Relaxed crystal structures

Mn23B2C4 (Imm2), relaxed in r2SCAN:
{"group": "Imm2", "cell": {"a": 7.639, "b": 10.823, "c": 7.556}, "sites": [["Mn", "2a", 0, 0, 0], ["Mn", "2a", 0, 0, 0.3098], ["Mn", "2a", 0, 0, 0.6476], ["Mn", "4c", 0.3344, 0, 0.6743], ["Mn", "4d", 0, 0.2451, 0.1646], ["Mn", "4d", 0, 0.3824, 0.9049], ["Mn", "4d", 0, 0.383, 0.4285], ["Mn", "8e", 0.169, 0.1735, 0.4929], ["Mn", "8e", 0.17, 0.1687, 0.8312], ["Mn", "8e", 0.2294, 0.3825, 0.6631], ["B", "4c", 0.2702, 0, 0.39], ["C", "4c", 0.2801, 0, 0.9534], ["C", "4d", 0, 0.2807, 0.6658]]}

MnB13C (Ima2), relaxed in r2SCAN:
{"group": "Ima2", "cell": {"a": 5.733, "b": 7.863, "c": 9.952}, "sites": [["Mn", "4b", 0.25, 0.3881, 0.245], ["C", "4b", 0.25, 0.1304, 0.1398], ["B", "4b", 0.25, 0.1296, 0.3102], ["B", "4b", 0.25, 0.7319, 0.1522], ["B", "4b", 0.25, 0.7688, 0.8172], ["B", "4b", 0.25, 0.9337, 0.0761], ["B", "4b", 0.25, 0.5705, 0.8996], ["B", "8c", 0.4091, 0.9111, 0.9191], ["B", "8c", 0.4091, 0.5885, 0.0514], ["B", "8c", 0.5078, 0.8012, 0.0671], ["B", "8c", 0.5014, 0.6973, 0.9004]]}

YMn2B2C (I4/mmm), relaxed in r2SCAN:
{"group": "I4/mmm", "cell": {"a": 3.588, "c": 11.322}, "sites": [["Y", "2a", 0, 0, 0], ["Mn", "4d", 0, 0.5, 0.25], ["B", "4e", 0, 0, 0.3705], ["C", "2b", 0, 0, 0.5]]}

ThMn2B2C (I4/mmm), relaxed in r2SCAN:
{"group": "I4/mmm", "cell": {"a": 3.709, "c": 11.337}, "sites": [["Th", "2a", 0, 0, 0], ["Mn", "4d", 0, 0.5, 0.25], ["B", "4e", 0, 0, 0.369], ["C", "2b", 0, 0, 0.5]]}

CaMn2B2C (I4/mmm), relaxed in r2SCAN:
{"group": "I4/mmm", "cell": {"a": 3.661, "c": 11.276}, "sites": [["Ca", "2a", 0, 0, 0], ["Mn", "4d", 0, 0.5, 0.25], ["B", "4e", 0, 0, 0.3715], ["C", "2b", 0, 0, 0.5]]}

Ni9BC4N (P3m1), relaxed in r2SCAN:
{"group": "P3m1", "cell": {"a": 2.481, "c": 27.098}, "sites": [["B", "1a", 0, 0, 0], ["N", "1b", "1/3", "2/3", 0], ["C", "1a", 0, 0, 0.1253], ["C", "1c", "2/3", "1/3", 0.1255], ["Ni", "1a", 0, 0, 0.2053], ["Ni", "1b", "1/3", "2/3", 0.2785], ["Ni", "1c", "2/3", "1/3", 0.3523], ["Ni", "1a", 0, 0, 0.4263], ["Ni", "1b", "1/3", "2/3", 0.5], ["Ni", "1c", "2/3", "1/3", 0.5737], ["Ni", "1a", 0, 0, 0.6476], ["Ni", "1b", "1/3", "2/3", 0.7214], ["Ni", "1c", "2/3", "1/3", 0.7947], ["C", "1c", "2/3", "1/3", 0.8747], ["C", "1a", 0, 0, 0.8745]]}

YCo4B2C (Cmmm), relaxed in r2SCAN:
{"group": "Cmmm", "cell": {"a": 3.545, "b": 13.906, "c": 3.545}, "sites": [["Y", "2c", 0.5, 0, 0.5], ["Co", "4i", 0, 0.3082, 0], ["Co", "4j", 0, 0.1939, 0.5], ["B", "4i", 0, 0.1059, 0], ["C", "2a", 0, 0, 0]]}

Mn6B5C (Amm2), relaxed in r2SCAN:
{"group": "Amm2", "cell": {"a": 8.701, "b": 3.004, "c": 7.655}, "sites": [["Mn", "2a", 0, 0, 0.148], ["Mn", "4c", 0.3319, 0, 0.139], ["Mn", "4c", 0.1641, 0, 0.8487], ["Mn", "2b", 0.5, 0, 0.8487], ["C", "2a", 0, 0, 0.4362], ["B", "4c", 0.332, 0, 0.426], ["B", "4c", 0.162, 0, 0.559], ["B", "2b", 0.5, 0, 0.5621]]}

Fe6B5C (Amm2), relaxed in r2SCAN:
{"group": "Amm2", "cell": {"a": 8.636, "b": 2.963, "c": 7.589}, "sites": [["Fe", "2a", 0, 0, 0.148], ["Fe", "4c", 0.3294, 0, 0.1339], ["Fe", "4c", 0.1665, 0, 0.8451], ["Fe", "2b", 0.5, 0, 0.8435], ["C", "2a", 0, 0, 0.4362], ["B", "4c", 0.3332, 0, 0.4228], ["B", "4c", 0.1607, 0, 0.5518], ["B", "2b", 0.5, 0, 0.557]]}

Y2Mn2B7C (Pmc21), relaxed in r2SCAN:
{"group": "Pmc2_1", "cell": {"a": 3.46, "b": 11.285, "c": 5.888}, "sites": [["Y", "2a", 0, 0.9, 0.125], ["Y", "2a", 0, 0.6007, 0.8771], ["Mn", "2a", 0, 0.1582, 0.134], ["Mn", "2a", 0, 0.3335, 0.8738], ["B", "2b", 0.5, 0.0602, 0.2875], ["B", "2b", 0.5, 0.4333, 0.7194], ["B", "2b", 0.5, 0.2135, 0.3649], ["B", "2b", 0.5, 0.2781, 0.6429], ["B", "2b", 0.5, 0.8034, 0.3927], ["B", "2b", 0.5, 0.7058, 0.6167], ["C", "2b", 0.5, 0.9434, 0.469], ["B", "2b", 0.5, 0.5596, 0.5263]]}

Lu2Mn2B7C (Pmc21), relaxed in r2SCAN:
{"group": "Pmc2_1", "cell": {"a": 3.401, "b": 5.756, "c": 11.188}, "sites": [["Lu", "2a", 0, 0.3762, 0.351], ["Lu", "2a", 0, 0.124, 0.6496], ["Mn", "2a", 0, 0.8787, 0.4137], ["Mn", "2a", 0, 0.6212, 0.5891], ["B", "2b", 0.5, 0.0318, 0.3151], ["B", "2b", 0.5, 0.4698, 0.6881], ["B", "2b", 0.5, 0.116, 0.4656], ["B", "2b", 0.5, 0.3955, 0.5292], ["C", "2b", 0.5, 0.6402, 0.4512], ["B", "2b", 0.5, 0.8601, 0.5422], ["B", "2b", 0.5, 0.7226, 0.312], ["B", "2b", 0.5, 0.7776, 0.6929]]}

Lu4Mn4B13C3 (Pm), relaxed in r2SCAN:
{"group": "Pm", "cell": {"a": 5.745, "b": 3.433, "c": 11.035, "beta": 89.05}, "sites": [["Lu", "1a", 0.625, 0, 0.35], ["Lu", "1a", 0.369, 0, 0.6483], ["Lu", "1a", 0.8751, 0, 0.8548], ["Lu", "1a", 0.1109, 0, 0.1508], ["Mn", "1a", 0.1295, 0, 0.4107], ["Mn", "1a", 0.8658, 0, 0.5914], ["Mn", "1a", 0.3639, 0, 0.9157], ["Mn", "1a", 0.6214, 0, 0.0887], ["B", "1b", 0.2845, 0.5, 0.311], ["B", "1b", 0.7085, 0.5, 0.6928], ["B", "1b", 0.3647, 0.5, 0.4636], ["B", "1b", 0.6405, 0.5, 0.5313], ["C", "1b", 0.8886, 0.5, 0.4522], ["B", "1b", 0.1076, 0.5, 0.542], ["B", "1b", 0.967, 0.5, 0.3117], ["B", "1b", 0.0246, 0.5, 0.6953], ["B", "1b", 0.2226, 0.5, 0.8152], ["B", "1b", 0.7668, 0.5, 0.1869], ["B", "1b", 0.1338, 0.5, 0.9734], ["B", "1b", 0.8537, 0.5, 0.0331], ["B", "1b", 0.6067, 0.5, 0.9517], ["B", "1b", 0.3844, 0.5, 0.0553], ["C", "1b", 0.5225, 0.5, 0.8088], ["C", "1b", 0.4712, 0.5, 0.1929]]}
